Relaxed structures from a DFT study of an adlayer of NiCp on Ni/Si-terminated NiSi(111)

They can include metastable forms and reference structures, such as a clean host or a free molecule. Learned potentials proposed many of the starting structures, and made any amorphous part.

A slab (C5H5Ni43Si48), relaxed in rev-vdW-DF2 with the first 51 atoms held:
101
Lattice="12.2077 0 0 -3.6401 9.4845 0 0 0 27.5" pbc="T T F"
Si 10.925 0.632 6
Si 5.643 3.794 6
Si 0.36 6.955 6
Ni 10.224 2.833 6.214
Ni 4.942 5.995 6.214
Ni -0.341 9.156 6.214
Si 5.426 0.475 6.349
Si 0.144 3.637 6.349
Si 7.069 6.798 6.349
Si 1.746 1.488 6.425
Si 8.671 4.65 6.425
Si 3.389 7.811 6.425
Ni 3.874 2.291 6.56
Ni -1.409 5.453 6.56
Ni 5.516 8.614 6.56
Si 8.455 1.331 6.774
Si 3.172 4.492 6.774
Si -2.11 7.654 6.774
Ni 6.365 2.25 7.511
Ni 1.083 5.412 7.511
Ni 8.008 8.573 7.511
Ni -0.119 1.743 7.78
Ni 6.806 4.905 7.78
Ni 1.523 8.066 7.78
Si 9.998 2.662 8.517
Si 4.716 5.824 8.517
Si -0.567 8.985 8.517
Ni 2.372 1.702 8.731
Ni 9.297 4.863 8.731
Ni 4.015 8.025 8.731
Si 6.102 0.357 8.942
Si 4.499 2.505 8.866
Si 0.82 3.518 8.942
Si -0.783 5.667 8.866
Si 7.745 6.68 8.942
Si 6.142 8.828 8.866
Ni 8.229 1.16 9.077
Ni 2.947 4.321 9.077
Ni -2.336 7.483 9.077
Si 0.603 0.2 9.291
Si 7.528 3.361 9.291
Si 2.246 6.522 9.291
Ni 10.721 1.119 10.028
Ni 5.438 4.28 10.028
Ni 0.156 7.441 10.028
Ni 4.236 0.612 10.296
Ni -1.046 3.773 10.296
Ni 5.879 6.934 10.296
Si 2.147 1.531 11.033
Si 9.072 4.692 11.033
Si 3.789 7.854 11.033
Ni 6.726 0.56 11.213
Ni 1.449 3.704 11.221
Ni 8.354 6.887 11.284
Si 8.861 1.329 11.415
Si 3.582 4.5 11.415
Si -1.713 7.668 11.413
Si 5.169 2.363 11.505
Si -0.085 5.525 11.457
Si 6.816 8.689 11.518
Ni 0.383 0.004 11.563
Ni 7.306 3.169 11.579
Ni 2.033 6.329 11.573
Si -0.329 2.225 11.786
Si 6.594 5.377 11.79
Si 1.339 8.555 11.791
Ni 9.755 3.126 12.532
Ni 4.478 6.302 12.535
Ni -0.805 9.465 12.569
Ni -1.982 5.731 12.776
Ni 3.279 2.63 12.872
Ni 4.929 8.939 12.886
Si 6.535 0.3 13.619
Si 1.249 3.476 13.624
Ni 5.707 2.54 13.735
Ni 0.43 5.702 13.703
Si 8.243 6.59 13.725
Ni 7.401 8.856 13.755
Si 0.951 0.269 13.868
Si 7.849 3.212 13.949
Si 2.565 6.377 13.945
Si 9.48 1.258 14.035
Ni -0.554 1.943 13.981
Si 4.213 4.427 14.045
Ni 6.435 5.036 13.993
Si -1.065 7.516 13.987
Ni 1.131 8.198 13.981
Si -1.121 4.124 14.237
Si 5.827 7.223 14.205
Si 4.187 0.916 14.278
Ni -2.884 7.965 15.304
H -1.829 5.875 16.939
H 7.691 6.195 16.905
C -2.365 6.821 16.999
C 8.429 6.989 16.982
C -1.769 8.125 17.086
H -0.703 8.338 17.114
C 8.146 8.392 17.069
H 7.158 8.845 17.07
C -2.822 9.089 17.145
H 0.943 0.683 17.208

A slab (C5H5Ni43Si48), relaxed in rev-vdW-DF2 with the first 51 atoms held:
101
Lattice="12.2077 0 0 -3.6401 9.4845 0 0 0 27.5" pbc="T T F"
Si 10.925 0.632 6
Si 5.643 3.794 6
Si 0.36 6.955 6
Ni 10.224 2.833 6.214
Ni 4.942 5.995 6.214
Ni -0.341 9.156 6.214
Si 5.426 0.475 6.349
Si 0.144 3.637 6.349
Si 7.069 6.798 6.349
Si 1.746 1.488 6.425
Si 8.671 4.65 6.425
Si 3.389 7.811 6.425
Ni 3.874 2.291 6.56
Ni -1.409 5.453 6.56
Ni 5.516 8.614 6.56
Si 8.455 1.331 6.774
Si 3.172 4.492 6.774
Si -2.11 7.654 6.774
Ni 6.365 2.25 7.511
Ni 1.083 5.412 7.511
Ni 8.008 8.573 7.511
Ni -0.119 1.743 7.78
Ni 6.806 4.905 7.78
Ni 1.523 8.066 7.78
Si 9.998 2.662 8.517
Si 4.716 5.824 8.517
Si -0.567 8.985 8.517
Ni 2.372 1.702 8.731
Ni 9.297 4.863 8.731
Ni 4.015 8.025 8.731
Si 6.102 0.357 8.942
Si 4.499 2.505 8.866
Si 0.82 3.518 8.942
Si -0.783 5.667 8.866
Si 7.745 6.68 8.942
Si 6.142 8.828 8.866
Ni 8.229 1.16 9.077
Ni 2.947 4.321 9.077
Ni -2.336 7.483 9.077
Si 0.603 0.2 9.291
Si 7.528 3.361 9.291
Si 2.246 6.522 9.291
Ni 10.721 1.119 10.028
Ni 5.438 4.28 10.028
Ni 0.156 7.441 10.028
Ni 4.236 0.612 10.296
Ni -1.046 3.773 10.296
Ni 5.879 6.934 10.296
Si 2.147 1.531 11.033
Si 9.072 4.692 11.033
Si 3.789 7.854 11.033
Ni 1.443 3.721 11.213
Ni 8.374 6.865 11.222
Ni 6.712 0.564 11.284
Si 8.853 1.345 11.413
Si 3.578 4.491 11.415
Si -1.7 7.662 11.415
Si 5.173 2.366 11.517
Si -0.114 5.524 11.504
Si 6.839 8.686 11.458
Ni 0.39 0.006 11.573
Ni 7.308 3.165 11.563
Ni 2.023 6.33 11.579
Si -0.303 2.232 11.792
Si 6.596 5.386 11.786
Si 1.312 8.539 11.79
Ni 4.473 6.287 12.532
Ni -0.805 9.464 12.535
Ni 9.76 3.142 12.568
Ni 4.942 8.893 12.776
Ni 3.286 2.616 12.886
Ni -2.004 5.791 12.873
Si 1.252 3.462 13.619
Si 8.173 6.638 13.624
Si 6.602 0.268 13.726
Ni 0.424 5.702 13.735
Ni 7.355 8.864 13.703
Ni 5.759 2.533 13.754
Si 0.922 0.054 13.945
Si 7.876 3.432 13.867
Si 2.566 6.372 13.949
Si 9.499 1.194 13.989
Ni -0.512 1.875 13.982
Si 4.197 4.42 14.036
Ni 6.371 5.105 13.981
Si -1.069 7.588 14.045
Ni 1.153 8.197 13.993
Si 4.185 0.899 14.204
Si 5.803 7.286 14.237
Si -1.095 4.078 14.277
Ni 7.68 1.647 15.305
H 5.253 9.138 16.948
H 2.547 9.232 16.894
C 6.857 0.601 16.974
C 8.28 0.551 17.001
C 8.765 1.901 17.097
C 6.46 1.976 17.06
H 9.81 2.201 17.13
H 5.437 2.345 17.056
C 7.636 2.773 17.149
H 7.669 3.858 17.21

A slab (C5H5Ni43Si48), relaxed in rev-vdW-DF2 with the first 51 atoms held:
101
Lattice="12.2077 0 0 -3.6401 9.4845 0 0 0 27.5" pbc="T T F"
Si 10.925 0.632 6
Si 5.643 3.794 6
Si 0.36 6.955 6
Ni 10.224 2.833 6.214
Ni 4.942 5.995 6.214
Ni -0.341 9.156 6.214
Si 5.426 0.475 6.349
Si 0.144 3.637 6.349
Si 7.069 6.798 6.349
Si 1.746 1.488 6.425
Si 8.671 4.65 6.425
Si 3.389 7.811 6.425
Ni 3.874 2.291 6.56
Ni -1.409 5.453 6.56
Ni 5.516 8.614 6.56
Si 8.455 1.331 6.774
Si 3.172 4.492 6.774
Si -2.11 7.654 6.774
Ni 6.365 2.25 7.511
Ni 1.083 5.412 7.511
Ni 8.008 8.573 7.511
Ni -0.119 1.743 7.78
Ni 6.806 4.905 7.78
Ni 1.523 8.066 7.78
Si 9.998 2.662 8.517
Si 4.716 5.824 8.517
Si -0.567 8.985 8.517
Ni 2.372 1.702 8.731
Ni 9.297 4.863 8.731
Ni 4.015 8.025 8.731
Si 6.102 0.357 8.942
Si 4.499 2.505 8.866
Si 0.82 3.518 8.942
Si -0.783 5.667 8.866
Si 7.745 6.68 8.942
Si 6.142 8.828 8.866
Ni 8.229 1.16 9.077
Ni 2.947 4.321 9.077
Ni -2.336 7.483 9.077
Si 0.603 0.2 9.291
Si 7.528 3.361 9.291
Si 2.246 6.522 9.291
Ni 10.721 1.119 10.028
Ni 5.438 4.28 10.028
Ni 0.156 7.441 10.028
Ni 4.236 0.612 10.296
Ni -1.046 3.773 10.296
Ni 5.879 6.934 10.296
Si 2.147 1.531 11.033
Si 9.072 4.692 11.033
Si 3.789 7.854 11.033
Ni 6.732 0.542 11.221
Ni 8.368 6.883 11.213
Ni 1.429 3.725 11.284
Si 8.865 1.339 11.415
Si 3.57 4.506 11.413
Si -1.705 7.653 11.415
Si 5.197 2.363 11.458
Si -0.11 5.527 11.518
Si 6.811 8.686 11.505
Ni 0.381 0.008 11.579
Ni 7.315 3.168 11.573
Ni 2.025 6.327 11.563
Si -0.331 2.216 11.79
Si 6.622 5.393 11.791
Si 1.314 8.548 11.786
Ni 9.76 3.141 12.535
Ni -0.81 9.449 12.532
Ni 4.477 6.303 12.569
Ni 3.3 2.57 12.776
Ni -1.997 5.778 12.886
Ni 4.921 8.953 12.872
Si 6.531 0.315 13.624
Si 8.177 6.624 13.619
Ni 5.712 2.542 13.703
Si 1.318 3.429 13.725
Ni 7.349 8.864 13.735
Ni 0.475 5.695 13.755
Si 0.923 0.051 13.949
Si 7.847 3.216 13.945
Si 2.592 6.592 13.867
Si 9.495 1.265 14.045
Ni -0.49 1.875 13.993
Si 4.217 4.355 13.988
Ni 6.413 5.037 13.981
Si -1.086 7.582 14.035
Ni 1.088 8.266 13.981
Si 4.161 0.963 14.237
Si -1.099 4.062 14.204
Si 5.829 7.24 14.278
Ni 2.397 4.804 15.304
H 3.392 2.688 16.945
H 0.715 3.086 16.912
C 2.884 3.649 17.002
C 1.476 3.86 16.986
C 3.518 4.935 17.083
H 4.59 5.117 17.11
C 1.235 5.27 17.07
H 0.26 5.75 17.071
C 2.494 5.931 17.141
H 2.651 7.005 17.201

A slab (C5H5Ni43Si48), relaxed in rev-vdW-DF2 with the first 51 atoms held:
101
Lattice="12.2077 0 0 -3.6401 9.4845 0 0 0 27.5" pbc="T T F"
Si 10.925 0.632 6
Si 5.643 3.794 6
Si 0.36 6.955 6
Ni 10.224 2.833 6.214
Ni 4.942 5.995 6.214
Ni -0.341 9.156 6.214
Si 5.426 0.475 6.349
Si 0.144 3.637 6.349
Si 7.069 6.798 6.349
Si 1.746 1.488 6.425
Si 8.671 4.65 6.425
Si 3.389 7.811 6.425
Ni 3.874 2.291 6.56
Ni -1.409 5.453 6.56
Ni 5.516 8.614 6.56
Si 8.455 1.331 6.774
Si 3.172 4.492 6.774
Si -2.11 7.654 6.774
Ni 6.365 2.25 7.511
Ni 1.083 5.412 7.511
Ni 8.008 8.573 7.511
Ni -0.119 1.743 7.78
Ni 6.806 4.905 7.78
Ni 1.523 8.066 7.78
Si 9.998 2.662 8.517
Si 4.716 5.824 8.517
Si -0.567 8.985 8.517
Ni 2.372 1.702 8.731
Ni 9.297 4.863 8.731
Ni 4.015 8.025 8.731
Si 6.102 0.357 8.942
Si 4.499 2.505 8.866
Si 0.82 3.518 8.942
Si -0.783 5.667 8.866
Si 7.745 6.68 8.942
Si 6.142 8.828 8.866
Ni 8.229 1.16 9.077
Ni 2.947 4.321 9.077
Ni -2.336 7.483 9.077
Si 0.603 0.2 9.291
Si 7.528 3.361 9.291
Si 2.246 6.522 9.291
Ni 10.721 1.119 10.028
Ni 5.438 4.28 10.028
Ni 0.156 7.441 10.028
Ni 4.236 0.612 10.296
Ni -1.046 3.773 10.296
Ni 5.879 6.934 10.296
Si 2.147 1.531 11.033
Si 9.072 4.692 11.033
Si 3.789 7.854 11.033
Ni 1.444 3.721 11.213
Ni 8.374 6.865 11.222
Ni 6.712 0.564 11.284
Si 8.853 1.345 11.413
Si 3.578 4.491 11.415
Si -1.7 7.662 11.415
Si 5.173 2.366 11.517
Si -0.114 5.524 11.504
Si 6.839 8.686 11.458
Ni 0.39 0.006 11.573
Ni 7.309 3.165 11.563
Ni 2.023 6.33 11.579
Si -0.303 2.232 11.792
Si 6.596 5.386 11.786
Si 1.312 8.539 11.791
Ni 4.473 6.287 12.531
Ni -0.804 9.463 12.534
Ni 9.76 3.142 12.567
Ni 4.942 8.894 12.777
Ni 3.287 2.615 12.886
Ni -2.004 5.792 12.873
Si 1.253 3.461 13.62
Si 8.173 6.638 13.624
Si 6.604 0.268 13.727
Ni 0.425 5.702 13.734
Ni 7.355 8.864 13.703
Ni 5.76 2.533 13.753
Si 0.922 0.054 13.945
Si 7.876 3.434 13.867
Si 2.567 6.371 13.948
Si 9.499 1.195 13.989
Ni -0.512 1.874 13.982
Si 4.198 4.419 14.036
Ni 6.371 5.106 13.982
Si -1.068 7.588 14.046
Ni 1.155 8.196 13.994
Si 4.187 0.898 14.202
Si 5.802 7.287 14.238
Si -1.095 4.078 14.276
Ni 7.681 1.653 15.306
H 2.837 9.03 16.878
H 5.529 9.337 16.943
C 7.015 0.487 16.962
C 8.43 0.649 16.994
C 6.421 1.788 17.058
H 5.356 2.003 17.053
C 8.711 2.055 17.11
H 9.701 2.504 17.147
C 7.468 2.749 17.163
H 7.34 3.827 17.224

A slab (C5H5Ni43Si48), relaxed in rev-vdW-DF2 with the first 51 atoms held:
101
Lattice="12.2077 0 0 -3.6401 9.4845 0 0 0 27.5" pbc="T T F"
Si 10.925 0.632 6
Si 5.643 3.794 6
Si 0.36 6.955 6
Ni 10.224 2.833 6.214
Ni 4.942 5.995 6.214
Ni -0.341 9.156 6.214
Si 5.426 0.475 6.349
Si 0.144 3.637 6.349
Si 7.069 6.798 6.349
Si 1.746 1.488 6.425
Si 8.671 4.65 6.425
Si 3.389 7.811 6.425
Ni 3.874 2.291 6.56
Ni -1.409 5.453 6.56
Ni 5.516 8.614 6.56
Si 8.455 1.331 6.774
Si 3.172 4.492 6.774
Si -2.11 7.654 6.774
Ni 6.365 2.25 7.511
Ni 1.083 5.412 7.511
Ni 8.008 8.573 7.511
Ni -0.119 1.743 7.78
Ni 6.806 4.905 7.78
Ni 1.523 8.066 7.78
Si 9.998 2.662 8.517
Si 4.716 5.824 8.517
Si -0.567 8.985 8.517
Ni 2.372 1.702 8.731
Ni 9.297 4.863 8.731
Ni 4.015 8.025 8.731
Si 6.102 0.357 8.942
Si 4.499 2.505 8.866
Si 0.82 3.518 8.942
Si -0.783 5.667 8.866
Si 7.745 6.68 8.942
Si 6.142 8.828 8.866
Ni 8.229 1.16 9.077
Ni 2.947 4.321 9.077
Ni -2.336 7.483 9.077
Si 0.603 0.2 9.291
Si 7.528 3.361 9.291
Si 2.246 6.522 9.291
Ni 10.721 1.119 10.028
Ni 5.438 4.28 10.028
Ni 0.156 7.441 10.028
Ni 4.236 0.612 10.296
Ni -1.046 3.773 10.296
Ni 5.879 6.934 10.296
Si 2.147 1.531 11.033
Si 9.072 4.692 11.033
Si 3.789 7.854 11.033
Ni 1.447 3.711 11.231
Ni 8.361 6.882 11.233
Ni 6.718 0.565 11.257
Si 8.859 1.345 11.419
Si 3.576 4.517 11.419
Si -1.718 7.635 11.395
Si 5.155 2.371 11.487
Si -0.11 5.524 11.485
Si 6.826 8.691 11.488
Ni 0.394 0.02 11.594
Ni 7.294 3.167 11.576
Ni 2.021 6.323 11.57
Si -0.321 2.228 11.801
Si 6.605 5.386 11.792
Si 1.358 8.54 11.783
Ni -0.761 9.408 12.444
Ni 9.762 3.141 12.54
Ni 4.495 6.315 12.542
Ni -1.996 5.77 12.843
Ni 3.257 2.613 12.873
Ni 4.952 8.937 12.861
Si 1.255 3.522 13.625
Si 8.197 6.58 13.634
Si 6.541 0.258 13.661
Ni 5.709 2.48 13.708
Ni 0.428 5.697 13.731
Ni 7.404 8.841 13.72
Si 7.852 3.175 13.93
Si 2.572 6.367 13.93
Si 9.525 1.23 14.043
Ni -0.486 1.87 13.997
Si 4.234 4.431 14.003
Ni 6.438 5.01 13.983
Si -1.07 7.562 14.026
Ni 1.128 8.197 13.98
Si -2.631 9.475 13.959
Si 4.09 0.906 14.198
Si -1.131 4.09 14.244
Si 5.859 7.23 14.24
Ni 1.993 1.79 15.098
H 1.447 4.209 16.732
C 3.027 2.628 16.835
C 1.711 3.156 16.811
H 3.95 3.201 16.781
C 1.544 0.853 16.937
C 2.935 1.198 16.91
H -0.294 2.142 16.907
C 0.79 2.065 16.888
H 3.765 0.505 17.025
H -2.504 9.333 17.023

A slab (C10H10Ni44Si48), relaxed in rev-vdW-DF2 with the first 51 atoms held:
112
Lattice="12.2077 0 0 -3.6401 9.4845 0 0 0 27.5" pbc="T T F"
Si 10.925 0.632 6
Si 5.643 3.794 6
Si 0.36 6.955 6
Ni 10.224 2.833 6.214
Ni 4.942 5.995 6.214
Ni -0.341 9.156 6.214
Si 5.426 0.475 6.349
Si 0.144 3.637 6.349
Si 7.069 6.798 6.349
Si 1.746 1.488 6.425
Si 8.671 4.65 6.425
Si 3.389 7.811 6.425
Ni 3.874 2.291 6.56
Ni -1.409 5.453 6.56
Ni 5.516 8.614 6.56
Si 8.455 1.331 6.774
Si 3.172 4.492 6.774
Si -2.11 7.654 6.774
Ni 6.365 2.25 7.511
Ni 1.083 5.412 7.511
Ni 8.008 8.573 7.511
Ni -0.119 1.743 7.78
Ni 6.806 4.905 7.78
Ni 1.523 8.066 7.78
Si 9.998 2.662 8.517
Si 4.716 5.824 8.517
Si -0.567 8.985 8.517
Ni 2.372 1.702 8.731
Ni 9.297 4.863 8.731
Ni 4.015 8.025 8.731
Si 6.102 0.357 8.942
Si 4.499 2.505 8.866
Si 0.82 3.518 8.942
Si -0.783 5.667 8.866
Si 7.745 6.68 8.942
Si 6.142 8.828 8.866
Ni 8.229 1.16 9.077
Ni 2.947 4.321 9.077
Ni -2.336 7.483 9.077
Si 0.603 0.2 9.291
Si 7.528 3.361 9.291
Si 2.246 6.522 9.291
Ni 10.721 1.119 10.028
Ni 5.438 4.28 10.028
Ni 0.156 7.441 10.028
Ni 4.236 0.612 10.296
Ni -1.046 3.773 10.296
Ni 5.879 6.934 10.296
Si 2.147 1.531 11.033
Si 9.072 4.692 11.033
Si 3.789 7.854 11.033
Ni 6.734 0.548 11.21
Ni 1.437 3.713 11.279
Ni 8.357 6.893 11.266
Si 8.865 1.328 11.419
Si 3.573 4.505 11.409
Si -1.713 7.658 11.41
Si 5.196 2.362 11.47
Si -0.085 5.525 11.486
Si 6.813 8.686 11.534
Ni 0.382 0.008 11.57
Ni 7.315 3.174 11.582
Ni 2.033 6.33 11.565
Si -0.345 2.217 11.782
Si 6.609 5.388 11.789
Si 1.33 8.557 11.783
Ni 9.754 3.131 12.527
Ni 4.471 6.308 12.566
Ni -0.817 9.455 12.562
Ni 3.298 2.578 12.788
Ni -1.984 5.732 12.796
Ni 4.925 8.953 12.902
Si 6.517 0.323 13.613
Ni 5.706 2.553 13.717
Si 1.288 3.455 13.709
Ni 0.465 5.712 13.745
Si 8.222 6.61 13.705
Ni 7.389 8.874 13.774
Si 0.95 0.277 13.879
Si 2.584 6.598 13.874
Ni -0.542 1.954 13.987
Si 7.845 3.223 13.964
Si 4.224 4.367 13.981
Ni 6.428 5.051 13.99
Si -1.077 7.521 13.987
Ni 1.078 8.271 13.976
Si 9.481 1.281 14.054
Si -1.143 4.119 14.222
Si 4.157 0.969 14.285
Si 5.806 7.238 14.261
Ni 2.401 4.788 15.3
Ni -2.901 7.966 15.308
H 3.239 2.565 16.885
H 0.601 3.213 16.921
H -2.042 5.775 16.926
H 7.529 6.335 16.899
C 2.819 3.565 16.978
C 1.436 3.906 16.999
C -2.483 6.767 17.002
C 8.333 7.062 16.99
C 3.569 4.786 17.056
H 4.653 4.867 17.061
C 1.329 5.33 17.114
H 0.404 5.898 17.142
C -1.775 8.014 17.09
H -0.695 8.143 17.114
C 8.172 8.482 17.09
H 7.227 9.019 17.091
H 1.12 0.644 17.237
C 2.642 5.872 17.156
H 2.901 6.926 17.226
C -2.741 9.067 17.164

A slab (C10H10Ni44Si48), relaxed in rev-vdW-DF2 with the first 51 atoms held:
112
Lattice="12.2077 0 0 -3.6401 9.4845 0 0 0 27.5" pbc="T T F"
Si 10.925 0.632 6
Si 5.643 3.794 6
Si 0.36 6.955 6
Ni 10.224 2.833 6.214
Ni 4.942 5.995 6.214
Ni -0.341 9.156 6.214
Si 5.426 0.475 6.349
Si 0.144 3.637 6.349
Si 7.069 6.798 6.349
Si 1.746 1.488 6.425
Si 8.671 4.65 6.425
Si 3.389 7.811 6.425
Ni 3.874 2.291 6.56
Ni -1.409 5.453 6.56
Ni 5.516 8.614 6.56
Si 8.455 1.331 6.774
Si 3.172 4.492 6.774
Si -2.11 7.654 6.774
Ni 6.365 2.25 7.511
Ni 1.083 5.412 7.511
Ni 8.008 8.573 7.511
Ni -0.119 1.743 7.78
Ni 6.806 4.905 7.78
Ni 1.523 8.066 7.78
Si 9.998 2.662 8.517
Si 4.716 5.824 8.517
Si -0.567 8.985 8.517
Ni 2.372 1.702 8.731
Ni 9.297 4.863 8.731
Ni 4.015 8.025 8.731
Si 6.102 0.357 8.942
Si 4.499 2.505 8.866
Si 0.82 3.518 8.942
Si -0.783 5.667 8.866
Si 7.745 6.68 8.942
Si 6.142 8.828 8.866
Ni 8.229 1.16 9.077
Ni 2.947 4.321 9.077
Ni -2.336 7.483 9.077
Si 0.603 0.2 9.291
Si 7.528 3.361 9.291
Si 2.246 6.522 9.291
Ni 10.721 1.119 10.028
Ni 5.438 4.28 10.028
Ni 0.156 7.441 10.028
Ni 4.236 0.612 10.296
Ni -1.046 3.773 10.296
Ni 5.879 6.934 10.296
Si 2.147 1.531 11.033
Si 9.072 4.692 11.033
Si 3.789 7.854 11.033
Ni 6.733 0.548 11.211
Ni 1.436 3.713 11.28
Ni 8.357 6.893 11.265
Si 8.864 1.327 11.419
Si 3.572 4.506 11.408
Si -1.713 7.659 11.41
Si 5.196 2.362 11.469
Si -0.086 5.526 11.485
Si 6.813 8.686 11.533
Ni 0.382 0.009 11.569
Ni 7.314 3.173 11.581
Ni 2.032 6.33 11.565
Si -0.345 2.217 11.783
Si 6.61 5.388 11.789
Si 1.329 8.557 11.785
Ni 9.754 3.13 12.526
Ni 4.47 6.308 12.565
Ni -0.816 9.456 12.562
Ni 3.298 2.58 12.789
Ni -1.985 5.734 12.796
Ni 4.926 8.951 12.904
Si 6.516 0.322 13.615
Ni 5.706 2.552 13.715
Si 1.288 3.454 13.712
Ni 0.466 5.712 13.742
Si 8.225 6.61 13.705
Ni 7.39 8.873 13.772
Si 0.95 0.278 13.879
Si 2.583 6.599 13.875
Ni -0.542 1.955 13.99
Si 7.845 3.22 13.962
Si 4.224 4.368 13.976
Ni 6.428 5.05 13.991
Si -1.078 7.522 13.989
Ni 1.077 8.273 13.979
Si 9.482 1.279 14.055
Si -1.145 4.12 14.219
Si 4.155 0.972 14.288
Si 5.81 7.234 14.259
Ni 2.398 4.792 15.3
Ni -2.902 7.974 15.309
H 2.245 2.369 16.838
H 8.132 5.824 16.846
C 2.316 3.449 16.95
H 4.534 3.81 16.933
H -1.395 6.172 16.92
H 0.17 4.092 17.038
C 3.524 4.21 16.979
C 8.653 6.773 16.953
C -2.144 6.958 16.99
C 1.224 4.363 17.063
C 3.171 5.596 17.13
C 8.039 8.063 17.069
H 6.97 8.262 17.058
C -1.885 8.367 17.128
C 1.753 5.682 17.188
H 3.87 6.427 17.178
H -0.903 8.833 17.168
C -3.14 9.038 17.193
H 0.348 0.628 17.268
H 1.176 6.601 17.257

A slab (C10H10Ni44Si48), relaxed in rev-vdW-DF2 with the first 51 atoms held:
112
Lattice="12.2077 0 0 -3.6401 9.4845 0 0 0 27.5" pbc="T T F"
Si 10.925 0.632 6
Si 5.643 3.794 6
Si 0.36 6.955 6
Ni 10.224 2.833 6.214
Ni 4.942 5.995 6.214
Ni -0.341 9.156 6.214
Si 5.426 0.475 6.349
Si 0.144 3.637 6.349
Si 7.069 6.798 6.349
Si 1.746 1.488 6.425
Si 8.671 4.65 6.425
Si 3.389 7.811 6.425
Ni 3.874 2.291 6.56
Ni -1.409 5.453 6.56
Ni 5.516 8.614 6.56
Si 8.455 1.331 6.774
Si 3.172 4.492 6.774
Si -2.11 7.654 6.774
Ni 6.365 2.25 7.511
Ni 1.083 5.412 7.511
Ni 8.008 8.573 7.511
Ni -0.119 1.743 7.78
Ni 6.806 4.905 7.78
Ni 1.523 8.066 7.78
Si 9.998 2.662 8.517
Si 4.716 5.824 8.517
Si -0.567 8.985 8.517
Ni 2.372 1.702 8.731
Ni 9.297 4.863 8.731
Ni 4.015 8.025 8.731
Si 6.102 0.357 8.942
Si 4.499 2.505 8.866
Si 0.82 3.518 8.942
Si -0.783 5.667 8.866
Si 7.745 6.68 8.942
Si 6.142 8.828 8.866
Ni 8.229 1.16 9.077
Ni 2.947 4.321 9.077
Ni -2.336 7.483 9.077
Si 0.603 0.2 9.291
Si 7.528 3.361 9.291
Si 2.246 6.522 9.291
Ni 10.721 1.119 10.028
Ni 5.438 4.28 10.028
Ni 0.156 7.441 10.028
Ni 4.236 0.612 10.296
Ni -1.046 3.773 10.296
Ni 5.879 6.934 10.296
Si 2.147 1.531 11.033
Si 9.072 4.692 11.033
Si 3.789 7.854 11.033
Ni 6.733 0.548 11.21
Ni 1.436 3.713 11.28
Ni 8.357 6.893 11.266
Si 8.864 1.328 11.419
Si 3.572 4.506 11.409
Si -1.713 7.659 11.41
Si 5.196 2.362 11.47
Si -0.085 5.526 11.486
Si 6.813 8.686 11.534
Ni 0.382 0.009 11.57
Ni 7.314 3.174 11.582
Ni 2.032 6.33 11.565
Si -0.345 2.217 11.782
Si 6.61 5.388 11.788
Si 1.329 8.557 11.784
Ni 9.754 3.131 12.527
Ni 4.471 6.308 12.567
Ni -0.817 9.455 12.562
Ni 3.298 2.578 12.788
Ni -1.985 5.733 12.796
Ni 4.925 8.952 12.903
Si 6.516 0.322 13.614
Ni 5.706 2.552 13.717
Si 1.287 3.454 13.71
Ni 0.465 5.712 13.745
Si 8.222 6.61 13.704
Ni 7.389 8.874 13.774
Si 0.95 0.278 13.879
Si 2.584 6.597 13.875
Ni -0.543 1.955 13.987
Si 7.845 3.223 13.963
Si 4.224 4.366 13.979
Ni 6.428 5.051 13.99
Si -1.078 7.521 13.989
Ni 1.078 8.271 13.976
Si 9.481 1.28 14.054
Si -1.144 4.12 14.222
Si 4.157 0.969 14.285
Si 5.806 7.237 14.262
Ni 2.4 4.786 15.299
Ni -2.902 7.968 15.308
H 3.051 2.493 16.879
H 0.486 3.377 16.946
H -1.88 5.856 16.931
H 7.653 6.194 16.881
C 2.726 3.527 16.975
C 1.38 3.993 17.014
C 3.585 4.673 17.038
H 4.672 4.656 17.034
C -2.403 6.808 17.003
C 8.394 6.985 16.978
C 1.404 5.42 17.128
C 2.762 5.841 17.147
C -1.801 8.109 17.103
H -0.735 8.325 17.134
C 8.117 8.388 17.077
H 7.131 8.845 17.072
H 0.92 0.67 17.241
H 0.536 6.072 17.164
H 3.116 6.867 17.213
C -2.85 9.077 17.169
